Relaxed structures from a DFT study of Cu on Hf's site in HfSiO4 (I41/amd)

They can include metastable forms and reference structures, such as a clean host or a free molecule. Learned potentials proposed many of the starting structures, and made any amorphous part.

A periodic cell (CuHf29O120Si30, charge -1, net moment 2 μB), relaxed in HSE06:
180
Lattice="9.8859 3.2953 8.9375 3.2953 -9.8859 -8.9375 -3.2953 9.8859 -8.9375" pbc="T T T"
O 0 1.23 -15.989
Si 0.001 0.026 -14.906
O 1.212 -3.291 -14.491
O 1.215 0.016 -13.829
Hf 3.298 0.01 -13.417
Si 0 3.279 -13.403
O 3.296 -2.08 -13.045
O 3.31 2.074 -12.987
O 0 2.074 -12.313
O 0 4.493 -12.325
Si 3.295 -3.296 -11.997
Hf 0.004 -0.004 -11.917
Si 3.298 3.287 -11.914
O 2.088 -0.044 -11.514
O 4.508 -0.043 -11.513
O -2.085 6.597 -11.487
O 2.083 -3.296 -10.921
O 4.508 -3.296 -10.921
O 2.085 3.277 -10.839
O 4.509 3.281 -10.837
Si 3.293 -6.512 -10.426
Si 3.298 -0.08 -10.426
Hf -0.005 3.289 -10.433
Hf 6.59 3.295 -10.425
O 6.603 -1.203 -10.02
O 0.004 1.208 -10.01
O 6.586 1.215 -10.013
O -0.002 5.372 -10.015
O 3.294 -7.741 -9.367
O 3.294 -5.29 -9.353
O 3.296 -1.301 -9.353
O 3.296 1.149 -9.367
Cu 3.296 -3.296 -9.337
O 3.301 5.356 -9.346
Si 0 6.59 -8.951
Hf 3.297 -9.838 -8.936
Si 6.587 0.002 -8.936
Hf 3.294 3.247 -8.936
O 1.241 -3.297 -8.589
O 5.349 -3.294 -8.589
O 1.207 3.279 -8.531
O 5.379 3.287 -8.523
O 7.802 3.303 -8.523
O 5.384 -6.585 -7.856
O 1.207 -0.007 -7.856
O 5.382 -0.001 -7.857
O 7.802 0.005 -7.862
O -1.213 6.594 -7.874
O 1.213 6.587 -7.874
Si 6.512 -3.293 -7.469
Si -0.008 3.284 -7.458
Hf 3.295 -6.504 -7.442
Hf 3.295 -0.088 -7.442
Si 6.59 3.295 -7.445
Hf 3.303 6.572 -7.45
O 3.295 2.064 -7.052
O 9.888 2.099 -7.036
O 3.293 4.491 -7.036
O 3.295 -4.599 -6.854
O 3.295 -1.993 -6.854
O 6.552 -4.502 -6.376
O 6.55 -2.085 -6.376
O -0.012 2.077 -6.376
O 6.599 2.083 -6.369
O -0.003 4.502 -6.393
O 6.582 4.507 -6.369
O 0.003 8.678 -6.393
Hf 6.58 -6.582 -5.96
Si 3.295 -3.296 -5.95
Hf 0.01 -0.01 -5.96
Hf 6.58 -0.005 -5.957
Si 3.294 3.268 -5.968
Hf 0 6.59 -6
Hf 6.601 6.595 -5.957
O 2.083 6.586 -5.553
O 4.522 -6.645 -5.518
O 8.674 0.002 -5.546
O 2.068 0.053 -5.518
O 4.523 0.053 -5.516
O 8.658 6.537 -5.516
O 4.507 6.588 -5.546
O 8.664 -3.292 -4.886
O 2.08 3.279 -4.891
O 4.504 3.283 -4.885
O 8.677 3.307 -4.885
O 2.089 9.886 -4.89
O 2.085 -3.296 -4.837
O 4.505 -3.295 -4.837
Hf 6.569 -3.297 -4.471
Si 3.295 0.015 -4.465
Si 9.887 0.001 -4.471
Hf -0.003 3.284 -4.48
Hf 6.59 3.295 -4.468
Si 3.294 6.589 -4.471
O 6.595 -5.385 -4.051
O 6.603 -1.213 -4.05
O -0.002 5.375 -4.107
O 6.578 7.803 -4.05
O -0.015 1.22 -4.05
O 6.612 1.215 -4.044
O 6.569 5.375 -4.044
O 9.886 -5.378 -3.395
O 3.295 -1.199 -3.388
O 9.893 -1.212 -3.396
O 3.295 1.22 -3.375
O 9.893 1.212 -3.396
O 3.288 5.377 -3.396
O 3.288 7.802 -3.396
Hf 3.295 -3.296 -2.99
Hf 9.883 -3.292 -2.982
Si -0.003 0.008 -2.976
Si 6.602 -0.002 -2.974
Hf 3.291 3.299 -2.979
Si 6.579 6.591 -2.974
Hf 3.298 9.882 -2.982
O 7.805 -3.307 -2.564
O 11.968 -3.253 -2.576
O 1.207 3.338 -2.576
O 5.378 3.291 -2.565
O 7.803 3.299 -2.565
O 5.376 9.897 -2.564
O 5.38 -3.303 -2.55
O 1.21 0.017 -1.902
O 5.388 -0.003 -1.901
O 7.81 -0.007 -1.889
O 5.37 6.597 -1.889
O 7.792 6.592 -1.901
Si 6.597 -3.314 -1.483
Hf 3.3 0.005 -1.495
Hf 9.891 -0.002 -1.457
Si 6.59 3.295 -1.489
Hf 3.29 6.592 -1.457
Si 6.584 9.904 -1.483
O 9.891 -4.511 -1.076
O 3.297 -2.078 -1.078
O 9.873 -2.093 -1.083
O 3.291 2.086 -1.072
O 9.873 2.086 -1.082
O 3.308 4.504 -1.082
O 6.601 -2.097 -0.408
O 6.595 2.081 -0.414
O 6.586 4.509 -0.414
O 6.58 8.687 -0.408
O 6.585 11.12 -0.409
Si 9.889 -3.298 0.001
Hf 6.609 -0.008 0.005
Si 3.295 3.3 0.002
Si 9.886 3.29 0.002
Hf 6.572 6.597 0.005
O 2.088 0.015 0.406
O 4.518 0.006 0.408
O 8.699 -0.003 0.43
O 4.482 6.593 0.43
O 8.663 6.584 0.408
O 8.674 -3.301 1.076
O 11.094 -3.295 1.081
O 4.511 3.298 1.075
O 8.67 3.291 1.075
Si 3.303 0.011 1.479
Si 9.964 -0.003 1.468
Hf 6.59 3.295 1.49
Hf 6.583 9.903 1.488
O 6.595 -1.219 1.9
O 6.598 1.208 1.9
O 6.583 5.381 1.9
O 6.586 7.809 1.9
O 9.926 -1.211 2.562
O 3.307 1.217 2.561
O 9.924 1.206 2.562
Si 6.602 -0.005 2.976
Si 6.579 6.595 2.976
O 5.378 3.297 3.391
O 7.803 3.293 3.391
O 7.797 6.59 4.047
O 7.812 -0.004 4.051
Hf 9.907 0.001 4.467
Si 6.59 3.295 4.467
O 9.882 2.088 4.887
O 6.59 2.082 5.543
O 8.671 3.308 7.038

A periodic cell (CuHf29O120Si30, charge -2, net moment 1 μB), relaxed in HSE06:
180
Lattice="9.8859 3.2953 8.9375 3.2953 -9.8859 -8.9375 -3.2953 9.8859 -8.9375" pbc="T T T"
O 0.004 1.229 -15.99
Si 0.001 0.027 -14.904
O 1.2 -3.291 -14.491
O 1.214 0.016 -13.826
Hf 3.298 -0.016 -13.406
Si -0.002 3.279 -13.402
O 3.296 -2.084 -13.054
O 3.309 2.069 -12.983
O -0.001 2.075 -12.311
O -0.003 4.494 -12.323
Si 3.295 -3.296 -11.952
Hf 0.006 -0.011 -11.916
Si 3.295 3.283 -11.913
O 2.088 -0.045 -11.503
O 4.506 -0.046 -11.503
O -2.086 6.598 -11.483
O 2.001 -3.296 -11.027
O 4.588 -3.296 -11.027
O 2.081 3.286 -10.84
O 4.509 3.29 -10.839
Si 3.293 -6.514 -10.406
Si 3.296 -0.078 -10.406
Hf -0.012 3.289 -10.43
Hf 6.59 3.295 -10.427
O 6.601 -1.201 -10.026
O 0 1.211 -10.007
O 6.584 1.218 -10.012
O -0.004 5.374 -10.009
O 3.294 -7.775 -9.377
O 3.296 1.184 -9.377
O 3.295 -5.335 -9.303
O 3.295 -1.256 -9.303
O 3.301 5.359 -9.345
Cu 3.295 -3.296 -9.004
Hf 3.3 -9.844 -8.936
Si 6.586 0 -8.94
Hf 3.29 3.252 -8.936
Si 0 6.59 -8.939
O 1.23 -3.296 -8.578
O 5.36 -3.296 -8.578
O 1.202 3.282 -8.53
O 5.378 3.288 -8.523
O 7.802 3.302 -8.523
O 5.389 -6.596 -7.851
O 1.201 0.005 -7.851
O 5.386 0.007 -7.854
O 7.803 0.001 -7.869
O -1.216 6.595 -7.868
O 1.215 6.586 -7.868
Hf 3.296 -6.512 -7.454
Si 6.527 -3.297 -7.47
Hf 3.294 -0.08 -7.454
Si -0.014 3.285 -7.457
Si 6.59 3.295 -7.447
Hf 3.301 6.576 -7.446
O 3.29 2.065 -7.052
O 9.887 2.099 -7.033
O 3.293 4.491 -7.033
O 3.295 -4.596 -6.842
O 3.295 -1.996 -6.842
O 6.553 -4.506 -6.371
O 6.554 -2.089 -6.372
O -0.017 2.08 -6.374
O 6.602 2.083 -6.371
O -0.006 4.504 -6.394
O 6.579 4.507 -6.371
O 0.005 8.676 -6.394
Hf 6.579 -6.589 -5.956
Hf 0.011 -0.003 -5.956
Hf 6.58 -0.008 -5.96
Si 3.294 3.268 -5.967
Hf 0 6.59 -5.965
Hf 6.6 6.597 -5.96
Si 3.295 -3.296 -5.932
O 8.667 0.001 -5.564
O 2.094 6.585 -5.553
O 4.514 6.589 -5.564
O 4.522 -6.643 -5.514
O 2.068 0.051 -5.514
O 4.524 0.051 -5.514
O 8.656 6.539 -5.514
O 8.663 -3.308 -4.892
O 2.081 3.278 -4.888
O 4.508 3.269 -4.891
O 8.672 3.321 -4.891
O 2.089 9.887 -4.887
O 2.083 -3.295 -4.825
O 4.506 -3.296 -4.825
Hf 6.574 -3.299 -4.471
Si 3.297 0.015 -4.464
Si 9.871 0.002 -4.474
Hf -0.003 3.31 -4.468
Hf 6.59 3.295 -4.469
Si 3.309 6.588 -4.474
O 6.592 -5.387 -4.05
O 6.606 -1.215 -4.05
O -0.001 5.379 -4.116
O 6.575 7.805 -4.05
O -0.014 1.225 -4.045
O 6.617 1.213 -4.048
O 6.564 5.377 -4.048
O 9.888 -5.378 -3.394
O 3.298 -1.2 -3.386
O 9.837 -1.227 -3.424
O 3.295 1.219 -3.373
O 9.838 1.228 -3.423
O 3.343 5.362 -3.423
O 3.343 7.816 -3.424
Hf 3.295 -3.296 -2.979
Hf 9.887 -3.284 -2.983
Si 0 0.011 -2.976
Si 6.615 -0.002 -2.973
Hf 3.289 3.305 -2.979
Si 6.565 6.592 -2.973
Hf 3.294 9.874 -2.983
O 7.804 -3.314 -2.565
O 11.97 -3.251 -2.566
O 1.207 3.34 -2.566
O 5.379 3.284 -2.567
O 7.802 3.306 -2.567
O 5.376 9.903 -2.565
O 5.38 -3.303 -2.545
O 1.214 0.009 -1.902
O 5.392 -0.002 -1.906
O 7.817 -0.006 -1.887
O 5.363 6.596 -1.887
O 7.789 6.592 -1.906
Si 6.599 -3.313 -1.482
Hf 3.307 0.006 -1.493
Hf 9.955 -0.001 -1.48
Si 6.59 3.295 -1.492
Hf 3.225 6.591 -1.48
Si 6.582 9.903 -1.482
O 9.892 -4.514 -1.075
O 3.299 -2.08 -1.072
O 9.875 -2.095 -1.088
O 3.295 2.083 -1.069
O 9.873 2.091 -1.085
O 3.308 4.499 -1.085
O 6.6 -2.096 -0.409
O 6.595 2.083 -0.415
O 6.586 4.507 -0.415
O 6.58 8.686 -0.409
O 6.584 11.117 -0.408
Si 9.889 -3.296 -0.003
Hf 6.625 -0.007 -0.003
Si 3.296 3.3 0.002
Si 9.884 3.29 0.002
Hf 6.555 6.596 -0.003
O 2.092 0.012 0.408
O 4.522 0.006 0.406
O 8.684 0 0.442
O 4.497 6.59 0.442
O 8.659 6.584 0.406
O 8.673 -3.297 1.069
O 11.09 -3.303 1.084
O 4.513 3.301 1.074
O 8.668 3.289 1.074
Si 3.309 0.009 1.481
Si 9.949 0.001 1.468
Hf 6.59 3.295 1.489
Hf 6.585 9.899 1.491
O 6.593 -1.216 1.903
O 6.59 1.213 1.901
O 6.591 5.376 1.901
O 6.588 7.806 1.902
O 9.922 -1.208 2.566
O 3.311 1.214 2.563
O 9.923 1.21 2.566
Si 6.599 -0.001 2.975
Si 6.582 6.591 2.975
O 5.377 3.298 3.393
O 7.803 3.292 3.393
O 7.813 0.012 4.045
O 7.796 6.589 4.051
Hf 9.902 0.003 4.467
Si 6.59 3.295 4.469
O 9.884 2.091 4.887
O 6.588 2.082 5.544
O 8.672 3.3 7.036

A periodic cell (CuHf29O120Si30, charge -3), relaxed in HSE06:
180
Lattice="9.8859 3.2953 8.9375 3.2953 -9.8859 -8.9375 -3.2953 9.8859 -8.9375" pbc="T T T"
O 0 1.223 -15.994
Si -0.003 0.028 -14.906
O 1.201 -3.29 -14.483
O 1.21 0.016 -13.83
Hf 3.294 -0.014 -13.403
Si -0.004 3.279 -13.408
O 3.295 -2.082 -13.045
O 3.314 2.082 -12.982
O 0.001 2.078 -12.31
O -0.006 4.497 -12.329
Si 3.295 -3.296 -11.931
Hf 0.005 -0.01 -11.919
Si 3.297 3.299 -11.915
O 2.086 -0.001 -11.518
O 4.505 -0.006 -11.515
O -2.083 6.592 -11.484
O 1.963 -3.294 -11.073
O 2.078 3.321 -10.849
O 4.515 3.326 -10.848
Si 3.295 -6.598 -10.417
Si 3.295 0.006 -10.417
Hf -0.004 3.292 -10.435
Hf 6.59 3.295 -10.43
O 6.61 -1.195 -10.029
O 0.003 1.219 -10.003
O 6.582 1.221 -10.01
O -0.005 5.376 -10.01
O 3.293 -7.879 -9.419
O 3.297 1.287 -9.419
O 3.298 -5.463 -9.304
O 3.292 -1.128 -9.304
O 3.299 5.378 -9.342
Hf 3.296 -9.877 -8.932
Cu 3.295 -3.296 -8.938
Si 6.59 0.001 -8.94
Hf 3.294 3.285 -8.932
Si 0 6.59 -8.937
O 1.127 -3.299 -8.571
O 5.463 -3.293 -8.571
O 1.209 3.297 -8.527
O 5.38 3.299 -8.523
O 7.8 3.291 -8.523
O 7.81 -0.004 -7.872
O -1.215 6.595 -7.865
O 1.214 6.586 -7.865
O 5.396 -6.61 -7.846
O 1.194 0.019 -7.846
O 5.396 0.02 -7.848
Hf 3.294 -6.507 -7.481
Si 6.597 -3.296 -7.458
Hf 3.295 -0.085 -7.481
Si -0.004 3.29 -7.454
Si 6.59 3.295 -7.446
Hf 3.297 6.586 -7.44
O 3.294 2.071 -7.057
O 9.882 2.089 -7.024
O 3.298 4.501 -7.024
O 3.293 -4.627 -6.802
O 3.297 -1.964 -6.802
O 6.585 -4.506 -6.36
O 6.59 -2.087 -6.357
O -0.015 2.083 -6.373
O 6.607 2.084 -6.37
O -0.002 4.508 -6.391
O 6.573 4.505 -6.37
O 0.001 8.673 -6.391
Hf 6.575 -6.587 -5.954
Hf 0.014 -0.005 -5.954
Hf 6.581 -0.006 -5.956
Si 3.298 3.266 -5.969
Hf 6.599 6.596 -5.956
Si 3.295 -3.296 -5.944
Hf 0 6.59 -5.948
O 8.669 -0.002 -5.565
O 4.511 6.591 -5.565
O 4.528 -6.654 -5.507
O 2.062 0.062 -5.507
O 4.535 0.063 -5.505
O 8.645 6.526 -5.505
O 2.093 6.584 -5.546
O 8.672 -3.315 -4.893
O 2.084 3.278 -4.893
O 4.512 3.26 -4.892
O 8.668 3.33 -4.892
O 2.081 9.885 -4.883
O 2.081 -3.296 -4.83
O 4.509 -3.296 -4.83
Hf 6.577 -3.295 -4.472
Si 3.298 0.015 -4.47
Si 9.87 0.003 -4.467
Hf 0 3.308 -4.465
Hf 6.59 3.295 -4.469
Si 3.31 6.587 -4.467
O 6.59 -5.377 -4.055
O -0.001 5.376 -4.107
O 6.607 -1.211 -4.045
O -0.019 1.213 -4.045
O 6.625 1.217 -4.045
O 6.555 5.373 -4.045
O 6.574 7.801 -4.045
O 9.894 -5.378 -3.395
O 3.301 -1.202 -3.392
O 9.823 -1.234 -3.43
O 3.294 1.216 -3.372
O 9.821 1.24 -3.433
O 3.359 5.35 -3.433
O 3.358 7.823 -3.431
Hf 3.295 -3.296 -2.989
Hf 9.889 -3.281 -2.984
Si 6.619 0.002 -2.969
Hf 3.289 3.304 -2.981
Si 6.562 6.587 -2.969
Hf 3.291 9.871 -2.984
O 7.802 -3.311 -2.565
O 11.971 -3.291 -2.578
O 1.209 3.295 -2.58
O 5.38 3.278 -2.567
O 7.801 3.312 -2.567
O 5.379 9.9 -2.565
O 5.377 -3.298 -2.546
O 1.331 6.588 -2.135
O 1.216 -0.026 -1.912
O 5.384 0.003 -1.914
O 7.814 -0.001 -1.881
O 5.366 6.591 -1.881
O 7.796 6.587 -1.914
Si 6.595 -3.3 -1.484
Hf 3.299 0.002 -1.498
Hf 9.97 0 -1.456
Si 6.59 3.295 -1.491
Hf 3.211 6.59 -1.456
Si 6.585 9.889 -1.484
O 9.894 -4.517 -1.072
O 3.299 -2.081 -1.072
O 9.866 -2.102 -1.091
O 3.292 2.075 -1.065
O 9.865 2.101 -1.09
O 3.315 4.489 -1.09
O 6.588 -2.086 -0.411
O 6.586 2.085 -0.415
O 6.594 4.505 -0.415
O 6.592 8.676 -0.411
O 6.586 11.097 -0.405
Si 9.886 -3.298 -0.002
Hf 6.6 -0.002 -0.006
Si 3.297 3.295 0.002
Si 9.884 3.294 0.002
Hf 6.581 6.591 -0.006
O 2.085 -0.002 0.411
O 4.507 0.004 0.405
O 8.674 6.586 0.405
O 8.598 0.001 0.482
O 4.583 6.588 0.482
O 8.666 -3.293 1.066
O 11.08 -3.316 1.09
O 4.516 3.303 1.073
O 8.664 3.286 1.073
Si 3.299 0.005 1.484
Si 9.878 0 1.48
Hf 6.59 3.295 1.492
Hf 6.588 9.889 1.498
O 6.564 -1.217 1.912
O 6.559 1.22 1.91
O 6.621 5.37 1.91
O 6.616 7.807 1.912
O 9.885 -1.21 2.58
O 3.31 1.211 2.565
O 9.891 1.21 2.578
Si 6.586 0.002 2.978
Si 6.595 6.588 2.978
O 5.377 3.304 3.395
O 7.803 3.286 3.395
O 7.803 0.018 4.045
O 7.804 6.59 4.055
Hf 9.899 -0.001 4.465
Si 6.59 3.295 4.469
O 9.886 2.081 4.883
O 6.581 2.082 5.543
Si 9.883 3.29 5.96
O 8.665 3.264 7.027

A periodic cell (CuHf29O120Si30, charge -1, net moment 2 μB), relaxed in DD-r2SCAN (26.9% exact exchange):
180
Lattice="9.8282 3.2761 8.9057 3.2761 -9.8282 -8.9057 -3.2761 9.8282 -8.9057" pbc="T T T"
O 0 1.226 -15.928
Si 0.001 0.027 -14.852
O 1.207 -3.272 -14.435
O 1.21 0.017 -13.783
Hf 3.279 0.009 -13.368
Si -0.001 3.26 -13.355
O 3.277 -2.067 -12.992
O 3.29 2.06 -12.936
O -0.001 2.061 -12.272
O -0.002 4.469 -12.285
Si 3.275 -3.276 -11.95
Hf 0.004 -0.004 -11.874
Si 3.278 3.267 -11.871
O 2.074 -0.045 -11.467
O 4.483 -0.045 -11.467
O -2.072 6.559 -11.442
O 2.075 -3.276 -10.874
O 4.477 -3.276 -10.875
O 2.07 3.258 -10.804
O 4.484 3.262 -10.802
Si 3.273 -6.468 -10.386
Si 3.278 -0.084 -10.386
Hf -0.008 3.271 -10.395
Hf 6.552 3.276 -10.388
O 6.562 -1.198 -9.98
O 0.002 1.203 -9.97
O 6.547 1.21 -9.974
O -0.003 5.34 -9.975
O 3.274 -7.694 -9.336
O 3.274 -5.249 -9.324
Cu 3.276 -3.276 -9.304
O 3.277 -1.303 -9.324
O 3.277 1.142 -9.336
O 3.281 5.322 -9.317
Hf 3.279 -9.779 -8.904
Si 6.548 0.002 -8.904
Hf 3.273 3.227 -8.904
Si -0.001 6.552 -8.919
O 1.257 -3.278 -8.55
O 5.294 -3.275 -8.55
O 1.198 3.26 -8.497
O 5.345 3.268 -8.489
O 7.758 3.284 -8.489
O 5.35 -6.548 -7.832
O 1.201 -0.004 -7.832
O 5.348 0.001 -7.833
O 7.758 0.005 -7.837
O 1.207 6.549 -7.849
O -1.209 6.556 -7.849
Hf 3.275 -6.468 -7.417
Si 6.459 -3.274 -7.443
Hf 3.276 -0.084 -7.417
Si -0.011 3.265 -7.431
Si 6.552 3.276 -7.419
Hf 3.283 6.534 -7.423
O 3.275 2.05 -7.023
O 9.831 2.086 -7.006
O 3.272 4.466 -7.006
O 3.276 -4.571 -6.829
O 3.275 -1.982 -6.829
O 6.507 -4.478 -6.358
O 6.506 -2.071 -6.358
O -0.014 2.064 -6.357
O 6.56 2.07 -6.35
O -0.004 4.478 -6.373
O 6.543 4.482 -6.35
O 0.003 8.626 -6.373
Hf -0.001 6.552 -5.976
Hf 6.541 -6.543 -5.939
Si 3.276 -3.276 -5.929
Hf 0.01 -0.009 -5.939
Hf 6.542 -0.005 -5.936
Si 3.274 3.249 -5.946
Hf 6.562 6.557 -5.936
O 4.496 -6.606 -5.494
O 8.621 0.002 -5.522
O 2.055 0.053 -5.494
O 4.498 0.053 -5.493
O 2.068 6.548 -5.529
O 4.482 6.549 -5.522
O 8.606 6.499 -5.493
O 8.61 -3.272 -4.873
O 2.065 3.259 -4.877
O 4.479 3.263 -4.871
O 8.624 3.289 -4.871
O 2.076 9.829 -4.877
O 2.072 -3.277 -4.823
O 4.48 -3.276 -4.823
Hf 6.53 -3.278 -4.455
Si 9.829 0.002 -4.455
Hf -0.004 3.267 -4.463
Hf 6.552 3.276 -4.452
Si 3.274 6.55 -4.455
Si 3.276 0.015 -4.449
O -0.002 5.343 -4.086
O 6.556 -5.352 -4.032
O 6.566 -1.208 -4.032
O -0.015 1.216 -4.031
O 6.575 1.209 -4.025
O 6.529 5.342 -4.025
O 6.538 7.76 -4.032
O 9.828 -5.345 -3.386
O 3.277 -1.193 -3.379
O 9.836 -1.206 -3.388
O 3.276 1.215 -3.366
O 9.837 1.207 -3.387
O 3.266 5.345 -3.387
O 3.267 7.758 -3.388
Hf 3.276 -3.276 -2.979
Hf 9.825 -3.272 -2.971
Si -0.003 0.009 -2.965
Si 6.567 -0.002 -2.962
Hf 3.271 3.28 -2.968
Si 6.536 6.554 -2.962
Hf 3.279 9.824 -2.971
O 11.896 -3.231 -2.561
O 1.201 3.321 -2.561
O 5.344 3.272 -2.551
O 7.759 3.28 -2.551
O 5.347 -3.284 -2.536
O 7.761 -3.288 -2.55
O 5.343 9.84 -2.55
O 1.205 0.018 -1.898
O 5.358 -0.003 -1.897
O 7.77 -0.007 -1.886
O 5.333 6.559 -1.886
O 7.745 6.555 -1.897
Si 6.558 -3.295 -1.477
Hf 3.283 0.005 -1.489
Hf 9.841 -0.002 -1.452
Si 6.552 3.276 -1.483
Hf 3.263 6.554 -1.452
Si 6.545 9.847 -1.477
O 9.832 -4.486 -1.068
O 3.278 -2.064 -1.07
O 9.818 -2.078 -1.074
O 3.273 2.073 -1.065
O 9.818 2.072 -1.073
O 3.285 4.48 -1.073
O 6.563 -2.083 -0.41
O 6.558 2.067 -0.416
O 6.545 4.485 -0.416
O 6.54 8.635 -0.41
O 6.546 11.058 -0.411
Si 9.831 -3.279 0.001
Hf 6.577 -0.008 0.006
Si 3.275 3.28 0.002
Si 9.828 3.272 0.002
Hf 6.526 6.56 0.006
O 2.077 0.015 0.409
O 4.497 0.006 0.411
O 8.659 -0.003 0.431
O 8.606 6.546 0.411
O 4.444 6.555 0.431
O 8.622 -3.282 1.068
O 11.031 -3.277 1.072
O 4.486 3.279 1.067
O 8.618 3.273 1.067
Si 3.286 0.011 1.474
Si 9.92 -0.003 1.462
Hf 6.552 3.276 1.485
Hf 6.544 9.847 1.483
O 6.56 -1.214 1.897
O 6.563 1.203 1.897
O 6.54 5.349 1.897
O 6.543 7.765 1.897
O 9.874 -1.206 2.548
O 3.289 1.212 2.549
O 9.872 1.201 2.548
Si 6.565 -0.005 2.965
Si 6.538 6.557 2.965
O 5.344 3.277 3.383
O 7.759 3.274 3.383
O 7.769 -0.004 4.033
O 7.751 6.552 4.028
Hf 9.849 0.002 4.451
Si 6.552 3.276 4.451
O 9.824 2.075 4.874
O 6.552 2.069 5.519
O 8.62 3.29 7.01

A periodic cell (CuHf29O120Si30, charge -2, net moment 1 μB), relaxed in DD-r2SCAN (26.9% exact exchange):
180
Lattice="9.8282 3.2761 8.9057 3.2761 -9.8282 -8.9057 -3.2761 9.8282 -8.9057" pbc="T T T"
O 0.004 1.225 -15.928
Si 0.001 0.028 -14.85
O 1.195 -3.271 -14.434
O 1.208 0.018 -13.78
Hf 3.278 -0.015 -13.357
Si -0.002 3.261 -13.354
O 3.276 -2.071 -13.001
O 3.289 2.056 -12.932
O -0.001 2.062 -12.271
O -0.004 4.47 -12.283
Si 3.275 -3.276 -11.908
Hf 0.005 -0.01 -11.873
Si 3.275 3.264 -11.87
O 2.073 -0.046 -11.457
O 4.481 -0.046 -11.457
O -2.072 6.56 -11.438
O 1.993 -3.276 -10.983
O 4.558 -3.277 -10.983
O 2.066 3.266 -10.804
O 4.484 3.27 -10.803
Si 3.274 -6.471 -10.368
Si 3.277 -0.081 -10.368
Hf -0.013 3.27 -10.393
Hf 6.552 3.276 -10.389
O 6.564 -1.195 -9.985
O 0 1.207 -9.966
O 6.546 1.212 -9.971
O -0.004 5.341 -9.969
O 3.275 -7.728 -9.347
O 3.275 -5.297 -9.276
O 3.275 -1.256 -9.276
O 3.276 1.176 -9.347
O 3.281 5.325 -9.315
Cu 3.275 -3.276 -8.99
Hf 3.281 -9.785 -8.903
Si 6.549 0.001 -8.907
Hf 3.27 3.233 -8.903
Si -0.001 6.552 -8.907
O 1.223 -3.276 -8.541
O 5.327 -3.276 -8.541
O 1.197 3.264 -8.494
O 5.345 3.269 -8.488
O 7.758 3.283 -8.488
O 5.356 -6.558 -7.827
O 1.195 0.006 -7.827
O 5.353 0.008 -7.829
O 7.76 0.002 -7.843
O 1.209 6.547 -7.843
O -1.211 6.557 -7.843
Hf 3.276 -6.474 -7.429
Si 6.488 -3.278 -7.442
Hf 3.275 -0.079 -7.429
Si -0.014 3.267 -7.429
Si 6.552 3.276 -7.419
Hf 3.281 6.537 -7.419
O 3.271 2.05 -7.023
O 9.83 2.086 -7.003
O 3.273 4.465 -7.003
O 3.276 -4.568 -6.818
O 3.275 -1.985 -6.818
O 6.516 -4.481 -6.351
O 6.517 -2.074 -6.352
O -0.017 2.067 -6.355
O 6.564 2.069 -6.352
O -0.006 4.48 -6.374
O 6.54 4.482 -6.352
O 0.005 8.624 -6.374
Hf 6.541 -6.55 -5.934
Si 3.275 -3.276 -5.912
Hf 0.01 -0.003 -5.934
Hf 6.542 -0.007 -5.937
Si 3.274 3.247 -5.945
Hf -0.001 6.552 -5.943
Hf 6.561 6.559 -5.937
O 4.497 -6.604 -5.49
O 8.615 0.002 -5.539
O 2.054 0.051 -5.49
O 4.499 0.05 -5.491
O 2.079 6.547 -5.528
O 8.604 6.502 -5.491
O 4.488 6.55 -5.539
O 8.611 -3.288 -4.878
O 4.483 3.249 -4.877
O 2.067 3.258 -4.874
O 8.62 3.303 -4.877
O 2.075 9.83 -4.872
O 2.07 -3.276 -4.813
O 4.481 -3.276 -4.813
Hf 6.536 -3.28 -4.454
Si 9.814 0.002 -4.457
Hf -0.004 3.29 -4.451
Hf 6.552 3.276 -4.452
Si 3.289 6.55 -4.457
Si 3.277 0.015 -4.448
O -0.001 5.346 -4.096
O 6.553 -5.354 -4.031
O 6.568 -1.209 -4.031
O -0.014 1.22 -4.026
O 6.579 1.208 -4.028
O 6.524 5.344 -4.028
O 6.535 7.761 -4.031
O 9.83 -5.345 -3.384
O 3.278 -1.195 -3.378
O 9.782 -1.22 -3.413
O 3.276 1.214 -3.365
O 9.782 1.223 -3.412
O 3.321 5.329 -3.412
O 3.321 7.772 -3.413
Hf 3.275 -3.276 -2.969
Hf 9.829 -3.265 -2.97
Si 0 0.011 -2.964
Si 6.578 -0.002 -2.961
Hf 3.27 3.286 -2.967
Si 6.526 6.554 -2.961
Hf 3.274 9.817 -2.97
O 7.76 -3.295 -2.55
O 11.898 -3.23 -2.551
O 1.201 3.322 -2.552
O 5.345 3.264 -2.553
O 7.758 3.287 -2.553
O 5.343 9.847 -2.55
O 5.346 -3.284 -2.532
O 1.209 0.009 -1.899
O 5.359 -0.002 -1.903
O 7.774 -0.006 -1.883
O 5.329 6.558 -1.883
O 7.744 6.554 -1.903
Si 6.559 -3.294 -1.476
Hf 3.287 0.005 -1.487
Hf 9.895 -0.001 -1.47
Si 6.552 3.276 -1.485
Hf 3.208 6.553 -1.47
Si 6.544 9.846 -1.476
O 9.833 -4.489 -1.066
O 3.279 -2.066 -1.064
O 9.815 -2.081 -1.079
O 3.275 2.069 -1.061
O 9.813 2.078 -1.076
O 3.29 4.474 -1.076
O 6.561 -2.083 -0.411
O 6.556 2.069 -0.416
O 6.547 4.483 -0.416
O 6.542 8.635 -0.411
O 6.546 11.055 -0.41
Si 9.831 -3.277 -0.001
Hf 6.586 -0.007 -0.001
Si 3.277 3.28 0.003
Si 9.826 3.272 0.003
Hf 6.518 6.559 -0.001
O 2.078 0.012 0.411
O 4.497 0.005 0.409
O 8.629 0 0.447
O 8.606 6.546 0.409
O 4.474 6.552 0.447
O 8.62 -3.278 1.062
O 11.026 -3.284 1.076
O 4.488 3.281 1.068
O 8.615 3.271 1.068
Si 3.289 0.009 1.476
Si 9.891 0.001 1.464
Hf 6.552 3.276 1.485
Hf 6.546 9.843 1.487
O 6.553 -1.211 1.901
O 6.55 1.208 1.9
O 6.553 5.344 1.9
O 6.55 7.763 1.901
O 9.862 -1.202 2.554
O 3.292 1.209 2.551
O 9.863 1.205 2.555
Si 6.56 -0.001 2.966
Si 6.543 6.553 2.966
O 5.344 3.279 3.386
O 7.759 3.273 3.386
O 7.768 0.012 4.028
O 7.752 6.551 4.033
Hf 9.843 0.004 4.451
Si 6.552 3.276 4.454
O 9.827 2.078 4.875
O 6.549 2.068 5.521
O 8.62 3.282 7.008
